Relaxed structures from a DFT study of these cases:
- an O vacancy with 2 N in place of 2 O beside it near the interface of amorphous SiO2 on amorphous InGaZnO4 (model 2)
- an O vacancy near the interface of amorphous SiO2 on amorphous InGaZnO4 (model 2)

They can include metastable forms and reference structures, such as a clean host or a free molecule. Learned potentials proposed many of the starting structures, and made any amorphous part.

A periodic cell (Ga20In20N2O147Si35Zn20, charge +2, net moment 2 μB), relaxed in r2SCAN:
244
Lattice="11 0 0 0 11 0 0 0 26.7144" pbc="T T T"
In 0.016 8.998 0.03
O 7.02 1.46 0.141
In 8.443 5.793 0.083
O 3.534 9.021 0.144
Zn 9.039 1.141 0.2
Zn 10.771 3.494 0.557
O 7.256 3.958 0.553
O 6.738 6.898 0.742
Zn 5.901 0.159 0.881
O 6.789 9.465 0.893
O 9.734 10.517 1.008
Ga 2.568 10.477 1.079
Zn 2.696 7.53 1.223
O 9.75 7.757 1.246
Zn 2.417 2.499 1.658
O 3.984 6.194 1.67
O 4.257 0.034 1.753
O 9.611 2.391 1.801
O 1.45 9.151 1.816
O 1.078 4.037 1.968
O 9.134 5.273 2.084
O 1.664 0.813 2.164
In 8.489 9.164 2.212
Zn 10.762 6.538 2.304
Zn 10.633 0.691 2.372
In 7.921 3.397 2.545
In 5.751 6.593 2.569
O 3.534 3.241 2.988
O 1.524 6.8 2.958
In 2.85 5.174 3.117
O 6.657 1.934 3.316
O 7.515 7.594 3.414
Ga 4.587 10.207 3.395
Ga 1.661 8.565 3.627
O 8.967 10.738 3.554
In 0.032 3.53 3.674
O 6.795 5.02 3.651
O 3.564 8.707 3.688
O 6.384 10.099 3.734
Ga 8.541 5.951 3.778
Zn 4.876 2.321 3.939
Zn 1.947 0.808 4.245
O 0.163 1.578 4.228
O 3.89 0.566 4.447
Ga 7.342 0.59 4.389
O 9.152 3.971 4.4
O 4.455 6.176 4.409
O 10.125 6.689 4.364
O 0.885 9.957 4.636
O 1.622 4.527 4.984
Zn 10.155 0.013 5.075
Zn 6.904 8.626 5.074
Ga 5.766 5.103 5.329
Ga 3.765 7.636 5.448
O 8.695 1.187 5.604
O 4.71 3.514 5.59
O 1.853 7.785 5.553
In 0.438 6.197 5.947
Ga 2.849 3.484 6.012
O 6.71 6.751 6.017
O 5.032 8.958 5.967
O 6.221 0.874 6.126
O 2.324 1.707 6.217
O 8.279 9.42 6.219
In 4.326 0.004 6.447
In 9.084 3.159 6.404
O 7.118 4.276 6.521
Ga 1.089 9.43 6.504
O 9.72 5.3 6.896
O 10.95 10.945 6.878
Ga 8.001 5.865 6.982
O 4.104 6.561 7.036
Zn 6.123 2.632 7.197
Zn 7.855 0.173 7.251
O 2.679 9.939 7.277
Ga 0.832 1.474 7.372
O 10.894 3.041 7.449
Zn 5.612 7.729 7.49
O 10.87 8.339 7.585
Ga 9.03 8.701 7.711
O 3.009 3.903 7.779
O 8.002 2.014 7.936
O 1.262 6.063 7.924
Ga 3.043 5.718 8.279
O 8.122 7.109 8.366
O 4.459 0.757 8.505
Zn 10.927 4.673 8.661
Zn 3.172 2.293 8.812
O 8.288 9.931 8.888
O 5.416 8.804 9
O 1.505 1.345 9.102
O 6.013 3.168 9.083
In 3.562 9.787 9.173
Ga 0.67 7.716 9.257
O 8.885 4.347 9.638
Ga 8.232 2.618 9.68
O 2.455 8.035 9.696
Ga 8.804 6.149 9.878
O 10.608 6.356 9.881
O 9.753 1.534 10.034
N 3.696 5.578 10.039
Ga 5.139 4.376 10.139
Zn 9.608 10.622 10.194
In 5.312 1.383 10.402
Ga 0.449 2.053 10.449
In 6.869 8.946 10.459
O 10.981 9.176 10.483
O 3.864 2.914 10.605
O 0.865 3.87 10.743
O 3.366 10.765 10.993
O 8.025 7.189 11.142
O 7.281 2.042 11.187
Ga 3.592 7.177 11.185
Ga 2.666 4.285 11.356
O 5.927 10.66 11.376
N 6.1 4.795 11.701
O 8.494 9.828 11.676
In 1.483 10.128 11.68
O 5.318 7.94 11.821
O 0.728 1.092 11.973
Zn 10.82 4.793 12.182
In 9.678 8.214 12.333
O 2.776 5.92 12.419
O 2.761 8.479 12.382
In 7.433 0.396 12.663
Zn 6.994 3.438 12.736
O 10.821 6.562 12.718
In 6.733 6.489 12.806
In 4.352 9.823 12.756
O 2.675 3.474 13.069
Zn 1.475 7.256 13.345
O 0.356 9.187 13.4
O 6.16 1.992 13.604
O 8.223 4.735 13.562
In 1.18 2.072 13.731
O 10.503 3.51 13.652
O 8.2 7.623 13.82
O 2.373 10.822 13.771
O 8.951 0.752 13.908
O 5.661 10.613 14.173
In 3.336 5.059 14.281
O 5.246 6.244 14.381
Si 1.177 10.049 14.539
Si 9.295 4.09 14.627
Si 5.612 1.107 14.85
O 0.168 0.209 15.077
Si 9.529 0.032 15.199
O 2.158 6.596 15.164
O 4.127 1.562 15.286
O 9.048 9.499 15.313
Si 8.205 8.135 15.366
O 1.756 2.81 15.516
O 8.432 3.014 15.48
O 4.075 8.302 15.604
Si 5.321 7.266 15.674
O 6.628 8.185 15.744
O 9.948 5.046 15.784
O 1.579 9.096 15.764
O 6.586 1.26 16.134
Si 3.178 2.534 16.142
Si 2.577 7.875 16.098
O 3.971 4.051 16.154
O 8.888 7.244 16.498
O 9.136 0.736 16.587
Si 8.02 1.893 16.568
O 5.149 6.294 16.956
Si 9.461 5.868 17.102
Si 4.715 4.824 17.445
O 3.043 2.019 17.636
O 2.594 7.635 17.673
O 5.97 3.963 17.895
O 8.304 5.103 17.93
O 8.019 2.475 18.065
O 10.609 6.238 18.177
O 0.693 0.838 18.416
Si 7.45 3.893 18.561
O 3.659 4.894 18.637
Si 1.951 1.833 18.8
O 1.341 3.25 19.266
Si 2.599 7.987 19.255
O 9.854 9.81 19.273
O 3.018 9.517 19.539
Si 10.824 0.097 19.582
Si 10.875 6.608 19.743
O 1.144 7.598 19.816
O 2.864 1.156 19.955
O 3.659 7.079 20.047
O 7.413 3.93 20.167
Si 3.803 5.484 20.154
O 9.887 1.171 20.377
O 0.128 5.212 20.547
O 9.685 7.463 20.453
Si 9.276 9.021 20.615
O 0.948 10.58 20.646
Si 2.546 10.691 20.557
Si 1.245 4.041 20.675
O 5.259 5.248 20.734
O 2.66 4.758 21.025
O 7.683 9.076 20.969
Si 6.496 4.474 21.387
Si 9.369 0.616 21.817
O 0.976 2.905 21.801
O 7.748 0.562 21.932
O 9.804 10.005 21.856
O 3.174 10.626 22.018
O 5.884 3.245 22.244
Si 7.214 10.031 22.223
O 7.315 5.503 22.295
O 5.62 9.894 22.309
O 10.031 1.532 22.969
Si 4.4 10.644 23.04
Si 0.461 2.271 23.182
O 9.612 4.973 23.411
O 8.851 7.407 23.385
O 4.932 1.103 23.477
Si 8.267 5.89 23.532
Si 5.34 2.648 23.619
O 7.806 9.724 23.715
O 1.391 1.211 24.016
O 3.975 3.378 24.18
O 0.48 3.467 24.262
O 0.94 6.004 24.278
Si 8.865 8.686 24.373
O 3.88 9.908 24.378
Si 10.782 4.888 24.492
O 6.493 2.878 24.754
O 3.217 7.331 24.805
O 10.294 9.227 24.84
O 7.572 5.658 24.946
Si 2.06 6.355 25.388
O 5.583 8.297 25.441
Si 4.003 8.643 25.356
Si 1.224 1.24 25.634
Si 3.48 3.516 25.705
O 8.175 8.2 25.795
O 2.749 4.94 25.926
O 10.256 4.909 26.053
O 10.806 1.79 26.207
O 2.404 2.333 26.247
O 1.539 10.783 26.262
Si 6.389 2.927 26.367
Si 6.742 8.233 26.527
O 1.313 7.129 26.606
O 4.775 3.167 26.674

A periodic cell (Ga20In20N2O147Si35Zn20), relaxed in r2SCAN:
244
Lattice="11 0 0 0 11 0 0 0 26.7144" pbc="T T T"
O 6.987 1.358 0.122
In 8.37 5.71 0.107
In 0.005 8.942 0.103
Zn 9.038 1.058 0.248
O 3.529 8.969 0.18
O 7.26 3.851 0.521
Zn 10.704 3.448 0.639
O 6.667 6.825 0.746
O 6.804 9.406 0.925
Zn 5.911 0.105 1.005
O 9.758 10.448 1.005
Ga 2.552 10.435 1.138
Zn 2.679 7.464 1.266
O 9.738 7.713 1.323
Zn 2.356 2.462 1.731
O 3.964 6.135 1.728
O 9.538 2.304 1.799
O 4.245 10.958 1.819
O 1.466 9.085 1.855
O 1.015 3.966 2.038
O 9.065 5.22 2.094
O 1.633 0.761 2.19
In 8.489 9.127 2.289
Zn 10.708 6.449 2.377
Zn 10.56 0.628 2.481
In 7.888 3.323 2.586
In 5.724 6.549 2.623
O 1.504 6.724 2.935
O 3.552 3.224 2.964
In 2.845 5.136 3.226
O 6.611 1.871 3.378
O 7.479 7.504 3.457
Ga 4.582 10.138 3.471
O 8.933 10.744 3.518
O 6.756 4.944 3.65
Ga 1.673 8.457 3.674
In 0.076 3.462 3.818
Ga 8.507 5.853 3.85
O 3.573 8.631 3.759
O 6.379 10.054 3.778
Zn 4.814 2.263 4.007
Zn 1.921 0.7 4.289
O 0.155 1.492 4.301
O 9.151 3.93 4.393
O 10.104 6.576 4.416
O 3.875 0.492 4.514
Ga 7.372 0.538 4.451
O 4.451 6.125 4.476
O 0.92 9.871 4.657
O 1.574 4.502 5.079
Zn 6.905 8.528 5.118
Zn 10.05 10.854 5.185
Ga 5.762 5.01 5.348
O 1.839 7.612 5.546
O 4.594 3.493 5.611
Ga 3.752 7.561 5.554
O 8.656 1.194 5.687
O 8.51 9.301 5.882
O 5.1 8.839 6.026
Ga 2.789 3.479 6.145
In 0.286 6.19 6.122
O 6.213 0.766 6.245
O 6.694 6.564 6.186
O 2.382 1.653 6.29
In 9.062 3.132 6.401
O 7.062 4.063 6.386
Ga 1.119 9.341 6.482
In 4.316 10.902 6.523
O 0.006 10.83 7.006
O 9.58 5.214 7.101
Zn 6.128 2.522 7.166
O 4.035 6.506 7.152
O 2.749 9.639 7.236
O 10.935 2.949 7.345
Zn 7.907 0.392 7.356
Ga 0.887 1.391 7.383
Ga 7.76 5.6 7.402
O 10.915 8.158 7.415
Ga 9.09 8.636 7.438
Zn 5.637 7.602 7.561
O 2.79 3.945 7.907
O 8.075 2.225 8.156
O 1.133 5.995 8.199
O 8.182 7.325 8.383
Ga 3.017 5.765 8.498
O 4.329 0.423 8.583
O 8.536 10.035 8.571
Zn 0.104 4.38 8.669
Zn 3.293 2.298 8.867
O 5.352 2.827 8.891
O 1.532 1.348 9.116
N 7.341 4.914 9.211
Ga 0.763 7.693 9.198
O 5.486 8.547 9.17
In 3.568 9.514 9.191
Ga 5.556 4.538 9.492
Zn 10.179 10.545 9.545
O 2.667 7.588 9.609
Ga 8.271 3.18 9.719
O 0.808 9.535 9.836
Ga 8.745 6.143 9.864
O 9.688 4.42 10.149
N 4.038 5.357 10.132
In 7.275 9.003 10.117
O 9.818 1.45 10.215
O 10.375 7.08 10.22
In 5.149 1.108 10.504
Ga 0.581 2.021 10.523
O 1.143 3.811 10.736
O 3.642 2.427 10.848
O 6.671 10.852 10.908
O 3.691 10.459 11.107
Ga 3.78 7.021 11.24
O 7.919 7.168 11.207
O 9.108 9.684 11.188
O 7.417 2.551 11.302
Ga 2.938 4.026 11.417
In 8.446 0.646 11.689
In 1.639 10.14 11.671
Zn 10.763 4.751 11.833
O 0.822 1.068 12.074
O 5.309 7.902 12.117
In 9.84 7.976 12.171
O 2.687 8.258 12.309
O 3.123 5.698 12.457
O 10.894 6.325 12.87
In 6.858 6.713 12.92
Zn 7.077 3.332 13.005
In 4.291 9.624 13.012
O 2.58 3.384 13.214
O 0.272 9.212 13.181
O 8.129 4.982 13.346
Zn 1.651 6.854 13.279
O 10.352 3.589 13.543
O 5.403 0.268 13.612
O 8.881 0.764 13.659
In 1 2.187 13.801
O 2.424 10.541 13.8
O 5.429 3.007 13.876
O 8.389 7.766 13.869
In 3.749 4.749 14.223
Si 9.209 4.324 14.438
O 5.458 6.123 14.428
Si 1.088 9.883 14.419
Si 5.308 1.525 14.611
O 0.122 0.099 14.958
Si 9.467 0.145 14.998
O 8.153 3.25 15.105
O 2.377 6.368 15.128
O 3.883 1.537 15.386
O 4.083 8.27 15.428
Si 8.23 8.271 15.396
O 8.864 9.725 15.45
Si 5.327 7.22 15.643
O 1.433 8.816 15.586
O 1.461 2.656 15.712
O 9.757 5.156 15.726
O 6.622 8.165 15.702
O 6.476 1.441 15.776
Si 2.585 7.739 15.959
O 9.129 1.109 16.24
Si 7.873 2.105 16.238
Si 2.936 2.497 16.245
O 3.743 4.014 16.257
O 8.927 7.423 16.566
O 5.01 6.291 16.932
Si 9.321 5.952 17.083
Si 4.521 4.84 17.465
O 2.657 7.665 17.566
O 2.957 2.018 17.76
O 7.91 2.653 17.759
O 8.054 5.266 17.829
O 5.779 3.986 17.911
O 10.468 6.114 18.206
Si 7.302 3.972 18.446
O 0.611 0.842 18.5
O 3.517 4.955 18.694
Si 1.866 1.826 18.912
Si 2.568 7.987 19.149
O 9.761 9.815 19.318
O 1.283 3.255 19.368
O 2.944 9.528 19.451
O 1.092 7.572 19.64
Si 10.759 0.069 19.651
Si 10.826 6.582 19.726
O 2.762 1.131 20.073
O 7.323 3.914 20.059
O 3.589 7.121 20.052
Si 3.743 5.527 20.206
O 9.85 1.149 20.468
O 9.675 7.459 20.466
O 0.114 5.243 20.602
Si 2.488 10.617 20.57
O 5.222 5.279 20.74
Si 9.235 9.002 20.667
O 0.89 10.481 20.668
Si 1.213 4.06 20.768
O 7.65 9.037 21.039
O 2.631 4.786 21.108
Si 6.462 4.447 21.343
Si 9.341 0.583 21.909
O 0.931 2.92 21.879
O 9.777 9.973 21.908
O 7.72 0.516 22.024
O 3.153 10.435 22.001
O 5.839 3.232 22.212
O 7.357 5.418 22.241
Si 7.2 9.976 22.317
O 5.611 9.825 22.392
O 10.012 1.506 23.044
Si 4.353 10.58 23.053
Si 0.443 2.253 23.262
O 4.826 1.089 23.354
O 9.624 4.929 23.436
O 8.799 7.343 23.387
Si 8.253 5.811 23.531
Si 5.293 2.608 23.589
O 7.82 9.664 23.788
O 1.383 1.18 24.053
O 3.952 3.348 24.181
O 0.478 3.445 24.334
O 0.936 5.969 24.303
Si 8.862 8.586 24.428
O 3.855 9.899 24.422
Si 10.772 4.864 24.551
O 6.459 2.756 24.72
O 3.219 7.311 24.807
O 7.535 5.553 24.924
O 10.303 9.085 24.877
Si 2.066 6.331 25.406
Si 3.995 8.619 25.395
O 5.583 8.295 25.456
Si 1.224 1.205 25.688
Si 3.472 3.478 25.722
O 8.154 8.075 25.826
O 2.767 4.917 25.927
O 10.224 4.882 26.095
O 10.801 1.758 26.229
O 2.398 2.309 26.267
Si 6.382 2.826 26.347
O 1.56 10.745 26.287
O 1.318 7.095 26.615
Si 6.722 8.18 26.569
O 4.78 3.115 26.653

A periodic cell (Ga20In20N2O147Si35Zn20, charge +2), relaxed in r2SCAN:
244
Lattice="11 0 0 0 11 0 0 0 26.7144" pbc="T T T"
In 8.284 5.665 0.069
O 1.287 6.962 0.104
In 10.926 9.108 0.093
O 3.558 9.182 0.119
Zn 8.926 1.143 0.244
O 6.934 1.375 0.18
Zn 10.636 3.429 0.594
O 7.184 3.878 0.565
O 6.685 6.874 0.72
O 6.769 9.436 0.942
Zn 5.822 0.085 0.975
O 9.679 10.572 1.042
Ga 2.499 10.59 1.078
Zn 2.763 7.726 1.203
O 9.813 7.854 1.373
Zn 2.269 2.623 1.677
O 3.907 6.337 1.701
Zn 10.959 6.313 1.684
O 4.156 0.129 1.818
O 9.468 2.427 1.844
O 1.478 9.171 1.788
O 0.892 4.193 1.96
O 1.52 0.904 2.097
O 9.066 5.357 2.114
In 8.489 9.226 2.309
Zn 10.444 0.757 2.488
In 5.713 6.71 2.576
In 7.838 3.479 2.66
O 3.388 3.4 2.963
O 1.206 6.776 3.147
In 2.773 5.348 3.186
O 6.503 2.068 3.422
O 7.429 7.703 3.437
Ga 4.462 10.334 3.48
O 6.743 5.126 3.636
Ga 1.495 8.578 3.611
O 8.822 10.875 3.576
O 3.426 8.826 3.737
In 0.018 3.636 3.773
Ga 8.523 6.09 3.823
O 6.233 10.211 3.845
Zn 4.694 2.466 3.99
Zn 1.819 0.759 4.104
O 0.16 1.688 4.287
O 4.385 6.336 4.361
O 3.703 0.688 4.511
Ga 7.233 0.708 4.49
O 9.188 4.189 4.517
O 0.758 10.027 4.545
O 9.58 6.918 5.049
O 1.519 4.664 5.101
Zn 9.963 0.232 5.163
Zn 6.806 8.682 5.169
Ga 5.684 5.233 5.28
Ga 3.66 7.795 5.411
O 4.511 3.739 5.58
O 1.724 7.876 5.551
O 8.521 1.477 5.663
In 0.294 6.36 5.904
O 6.509 6.822 6.07
O 4.927 9.039 6.116
O 6.073 0.969 6.224
Ga 2.761 3.745 6.213
O 8.152 9.687 6.163
O 6.955 4.304 6.425
Ga 0.935 9.562 6.411
In 4.187 0.086 6.513
In 8.931 3.357 6.526
O 2.487 1.945 6.6
O 10.924 0.113 6.882
O 3.804 6.651 6.916
Zn 6.046 2.716 7.121
O 2.521 9.921 7.249
Zn 7.806 0.447 7.325
Ga 0.832 1.583 7.425
O 10.844 3.143 7.409
Ga 7.408 5.916 7.391
O 10.747 8.47 7.473
Ga 8.908 8.866 7.581
Zn 5.249 7.82 7.679
O 9.046 5.253 7.919
O 2.723 4.266 8.029
O 0.76 6.101 7.964
Ga 2.627 6.094 8.139
O 7.985 2.296 8.179
O 7.944 7.527 8.476
O 4.276 0.475 8.582
Zn 3.276 2.436 8.694
N 5.841 6.11 8.729
O 5.22 2.905 8.808
Zn 0.082 4.434 8.839
O 8.339 10.153 8.843
Ga 0.593 7.909 9.119
O 1.56 1.518 9.152
In 3.169 9.793 9.22
O 2.471 7.497 9.4
O 4.948 8.597 9.471
N 5.227 5.768 9.728
Ga 8.937 6.153 9.651
Ga 8.489 2.73 9.871
O 0.709 9.682 9.94
Zn 9.792 10.518 10.094
O 10.364 7.179 10.201
O 9.385 4.351 10.335
In 7.013 8.792 10.309
In 5.127 1.134 10.369
O 9.778 1.485 10.382
Ga 5.506 3.928 10.365
Ga 0.534 2.002 10.583
O 0.957 3.839 10.743
O 6.913 2.709 10.909
O 3.966 2.959 10.928
Ga 4.058 7.255 10.867
O 7.922 6.878 11.063
O 3.562 10.743 11.134
O 6.297 10.663 11.171
Ga 2.616 4.028 11.583
O 8.772 9.571 11.564
In 1.605 10.156 11.79
O 3.266 5.743 11.929
O 5.545 7.929 11.969
O 2.862 8.307 12.002
O 1.012 1.138 12.112
Zn 10.34 4.573 12.109
In 9.706 7.806 12.274
In 7.569 0.046 12.693
In 6.745 6.211 12.724
O 10.975 6.246 12.743
Zn 6.794 3.586 12.82
In 4.417 9.591 12.811
Zn 1.696 6.978 12.907
O 0.429 9.013 13.238
O 2.543 3.574 13.346
O 6.383 1.863 13.5
O 8.393 4.614 13.522
O 10.486 3.297 13.697
O 8.206 7.478 13.794
O 2.545 10.396 13.822
O 9.043 0.563 13.894
In 1.124 2.057 13.942
In 3.704 5.076 14.137
O 5.78 10.529 14.066
O 5.381 6.306 14.433
Si 1.21 9.763 14.489
Si 5.739 1.035 14.749
Si 9.343 3.942 14.677
O 2.369 6.518 14.882
O 0.272 0.003 14.997
O 4.266 1.556 15.168
Si 9.633 10.849 15.19
Si 8.254 7.992 15.336
O 9.187 9.31 15.334
O 8.414 2.916 15.513
O 4.116 8.294 15.629
O 1.809 2.493 15.744
Si 5.406 7.306 15.734
O 1.478 8.813 15.743
O 10.04 4.867 15.827
O 6.704 8.239 15.772
Si 2.62 7.702 15.983
O 6.673 1.074 16.07
O 4.06 4.003 16.107
Si 3.333 2.451 16.15
O 9.249 0.628 16.541
O 8.812 7.003 16.455
Si 8.074 1.736 16.561
O 5.239 6.27 16.971
Si 9.52 5.718 17.114
Si 4.813 4.77 17.401
O 2.623 7.386 17.553
O 3.326 1.971 17.674
O 6.085 3.908 17.808
O 8.474 4.891 18.021
O 8.019 2.276 18.071
O 10.664 6.229 18.129
O 0.857 0.798 18.356
Si 7.511 3.725 18.565
O 3.768 4.799 18.605
Si 2.138 1.77 18.762
Si 2.679 7.878 19.105
O 9.936 9.793 19.212
O 1.509 3.173 19.257
O 3.073 9.431 19.312
Si 10.95 0.057 19.504
Si 10.959 6.564 19.697
O 1.253 7.517 19.748
O 2.995 1.044 19.931
O 3.776 7.037 19.923
Si 3.897 5.447 20.096
O 7.401 3.74 20.169
O 10.038 1.153 20.304
O 9.809 7.451 20.433
Si 2.65 10.547 20.425
O 0.203 5.148 20.47
O 1.053 10.465 20.543
Si 1.349 4.006 20.637
Si 9.388 9.01 20.573
O 5.346 5.219 20.694
O 7.797 9.044 20.948
O 2.741 4.768 20.986
Si 6.53 4.39 21.373
Si 9.464 0.618 21.734
O 7.841 0.543 21.839
O 1.076 2.922 21.811
O 9.912 10.014 21.8
O 3.285 10.379 21.872
O 7.395 5.422 22.232
Si 7.33 10.016 22.191
O 5.855 3.236 22.278
O 5.743 9.85 22.306
O 10.063 1.578 22.886
Si 4.45 10.55 22.949
Si 0.487 2.3 23.166
O 4.871 1.053 23.357
O 9.629 4.974 23.445
O 8.809 7.383 23.382
Si 8.26 5.858 23.512
Si 5.289 2.58 23.614
O 7.928 9.755 23.692
O 1.356 1.21 24.026
O 3.921 3.287 24.199
O 0.482 3.477 24.275
O 3.879 9.84 24.28
O 0.924 6.011 24.408
Si 8.891 8.65 24.383
Si 10.77 4.884 24.548
O 6.423 2.765 24.779
O 7.507 5.607 24.896
O 10.343 9.119 24.854
O 3.16 7.336 24.981
Si 4.003 8.674 25.362
Si 2.046 6.298 25.53
O 5.578 8.318 25.458
Si 1.129 1.247 25.637
Si 3.437 3.441 25.724
O 8.168 8.193 25.802
O 2.766 4.884 25.973
O 10.194 4.899 26.103
O 10.698 1.791 26.189
O 2.31 2.321 26.273
O 1.449 10.786 26.256
Si 6.317 2.829 26.395
Si 6.742 8.237 26.544
O 4.711 3.074 26.701

A periodic cell (Ga20In20N2O147Si35Zn20), relaxed in r2SCAN:
244
Lattice="11 0 0 0 11 0 0 0 26.7144" pbc="T T T"
In 0.049 8.959 0.033
O 7.055 1.446 0.119
In 8.462 5.823 0.131
O 3.513 8.997 0.138
Zn 9.065 1.055 0.189
Zn 10.73 3.447 0.587
O 7.245 3.962 0.553
O 6.752 6.958 0.763
O 6.83 9.532 0.94
O 9.787 10.442 0.983
Ga 2.581 10.458 1.09
O 9.758 7.648 1.196
Zn 6.046 0.305 1.256
Zn 2.713 7.508 1.26
Zn 2.38 2.465 1.688
O 4.002 6.162 1.685
O 9.572 2.305 1.775
O 1.462 9.114 1.827
O 4.271 10.953 1.804
O 1.044 3.992 1.996
O 1.655 0.772 2.144
O 9.124 5.2 2.085
In 8.524 9.062 2.213
Zn 10.766 6.448 2.315
Zn 10.599 0.605 2.404
In 7.891 3.307 2.53
In 5.767 6.536 2.587
O 3.593 3.224 2.91
O 1.536 6.752 2.943
O 6.583 1.725 3.125
In 2.867 5.133 3.146
Ga 4.539 10.109 3.444
O 7.526 7.483 3.452
O 8.931 10.583 3.547
O 6.763 4.911 3.638
In 0.033 3.484 3.733
Ga 1.633 8.504 3.658
O 3.529 8.61 3.733
Ga 8.549 5.832 3.81
O 6.334 9.985 3.768
Zn 4.83 2.208 3.934
O 0.144 1.513 4.193
Ga 7.34 0.481 4.346
Zn 1.9 0.706 4.274
O 10.155 6.582 4.33
O 9.112 3.899 4.37
O 4.432 6.11 4.446
O 3.838 0.488 4.462
O 0.894 9.885 4.673
O 1.611 4.477 5
Zn 6.866 8.516 5.108
Zn 10.12 10.983 5.104
Ga 5.751 5.007 5.324
O 8.608 1.176 5.514
O 4.664 3.44 5.55
Ga 3.72 7.558 5.509
O 1.796 7.695 5.6
Ga 2.825 3.427 6.047
In 0.402 6.142 5.999
O 5 8.868 6.005
O 6.14 0.79 6.087
O 6.657 6.622 6.059
O 2.298 1.654 6.227
O 8.211 9.271 6.301
In 9.024 3.026 6.386
O 7.101 4.144 6.495
In 4.273 10.922 6.474
Ga 1.009 9.357 6.567
O 9.669 5.252 6.828
O 10.931 10.886 6.936
Ga 7.934 5.724 7.069
O 4.012 6.531 7.112
Zn 7.83 0.064 7.171
Zn 6.112 2.492 7.153
O 2.631 9.837 7.299
Ga 0.825 1.42 7.406
O 10.853 2.972 7.386
Zn 5.575 7.644 7.549
O 10.775 8.232 7.676
O 2.943 3.896 7.797
Ga 8.916 8.524 7.816
O 7.965 1.841 7.956
O 1.155 5.996 8.061
Ga 2.974 5.686 8.376
O 4.407 0.672 8.511
O 7.975 6.931 8.467
Zn 10.731 4.644 8.62
Zn 3.253 2.331 8.86
O 5.798 3.117 8.937
O 8.246 9.834 8.937
O 5.348 8.75 9.042
O 1.575 1.365 9.107
In 3.488 9.72 9.201
O 8.894 4.214 9.372
Ga 0.527 7.544 9.374
Ga 8.392 2.471 9.611
O 2.352 7.942 9.754
O 9.89 1.446 10
Ga 5.282 4.445 10.108
N 3.744 5.557 10.101
Ga 8.352 5.858 10.125
O 10.376 6.202 10.069
Zn 9.603 10.554 10.171
In 5.393 1.406 10.283
Ga 0.549 2.042 10.477
In 6.833 8.993 10.48
O 10.942 9.106 10.554
O 3.969 2.925 10.697
O 0.97 3.843 10.781
O 3.285 10.72 10.995
O 7.354 2.024 11.08
N 6.73 5.043 11.146
Ga 3.551 7.191 11.213
O 8.077 7.391 11.163
Ga 2.762 4.261 11.387
O 5.887 10.714 11.36
O 8.493 9.948 11.72
In 1.439 10.114 11.724
Zn 10.894 5.074 11.887
O 5.275 7.982 11.855
O 0.767 1.124 12.038
In 9.646 8.281 12.346
Zn 7.136 3.588 12.43
O 2.693 5.942 12.424
O 2.746 8.491 12.439
In 7.423 0.486 12.646
In 6.734 6.519 12.722
In 4.317 9.904 12.765
O 10.78 6.651 12.856
O 2.757 3.508 13.136
Zn 1.446 7.328 13.397
O 6.205 2.242 13.486
O 10.511 3.724 13.541
O 0.344 9.279 13.452
O 8.153 4.843 13.591
In 1.096 2.272 13.711
O 8.161 7.672 13.841
O 2.44 10.82 13.832
O 8.947 0.863 13.911
O 5.689 10.835 14.093
In 3.333 5.158 14.274
O 5.246 6.314 14.348
Si 9.326 4.256 14.558
Si 1.194 10.131 14.577
Si 5.643 1.354 14.724
O 0.172 0.293 15.096
Si 9.529 0.111 15.18
O 4.148 1.742 15.196
O 2.152 6.658 15.208
O 9.033 9.581 15.287
Si 8.177 8.223 15.358
O 1.706 2.865 15.546
O 8.611 3.127 15.483
Si 5.313 7.349 15.631
O 4.059 8.38 15.576
O 9.956 5.235 15.726
O 6.596 8.295 15.739
O 1.554 9.165 15.822
O 6.602 1.502 16.027
Si 3.164 2.623 16.1
Si 2.575 7.952 16.109
O 3.929 4.152 16.169
Si 8.064 2.02 16.507
O 8.832 7.37 16.549
O 9.1 0.79 16.577
O 5.136 6.383 16.926
Si 9.462 5.987 17.073
Si 4.713 4.915 17.427
O 3.075 2.051 17.586
O 2.64 7.695 17.686
O 5.988 4.077 17.867
O 8.345 5.185 17.931
O 8.028 2.567 18.025
O 10.631 6.335 18.145
O 0.731 0.872 18.4
Si 7.466 3.979 18.532
O 3.689 4.965 18.653
Si 1.996 1.868 18.76
O 1.386 3.28 19.247
Si 2.633 8.03 19.265
O 9.91 9.837 19.262
O 3.047 9.56 19.548
Si 10.861 0.139 19.568
Si 10.902 6.648 19.717
O 1.18 7.628 19.825
O 2.916 1.198 19.916
O 7.408 3.99 20.143
O 3.69 7.13 20.076
Si 3.822 5.532 20.175
O 9.903 1.205 20.349
O 9.72 7.498 20.449
O 0.141 5.234 20.497
Si 2.587 10.75 20.549
Si 9.315 9.056 20.601
O 0.988 10.653 20.646
Si 1.262 4.068 20.657
O 5.26 5.28 20.791
O 2.663 4.804 21.024
O 7.72 9.108 20.952
Si 6.508 4.481 21.397
Si 9.389 0.65 21.793
O 0.991 2.933 21.784
O 9.841 10.046 21.833
O 7.768 0.587 21.902
O 3.229 10.692 22.001
O 5.902 3.227 22.226
Si 7.249 10.053 22.216
O 7.332 5.479 22.331
O 5.657 9.891 22.308
O 10.046 1.569 22.941
Si 4.437 10.643 23.047
Si 0.483 2.289 23.172
O 9.641 5.008 23.431
O 8.816 7.428 23.382
O 4.993 1.088 23.497
Si 5.377 2.642 23.621
Si 8.282 5.901 23.564
O 7.866 9.771 23.697
O 1.4 1.213 23.996
O 4 3.357 24.169
O 0.501 3.478 24.251
O 0.974 5.996 24.292
O 3.872 9.878 24.343
Si 8.88 8.7 24.384
Si 10.805 4.893 24.52
O 6.536 2.895 24.739
O 3.266 7.308 24.804
O 10.336 9.175 24.826
O 7.606 5.678 24.984
Si 2.106 6.338 25.397
Si 4.016 8.643 25.364
O 5.604 8.354 25.466
Si 1.239 1.223 25.626
Si 3.504 3.483 25.702
O 8.169 8.268 25.802
O 2.793 4.919 25.917
O 10.271 4.889 26.071
O 10.814 1.77 26.177
O 2.413 2.321 26.228
O 1.574 10.768 26.24
Si 6.423 2.906 26.359
O 4.802 3.122 26.648
O 1.355 7.104 26.609
Si 6.752 8.313 26.57
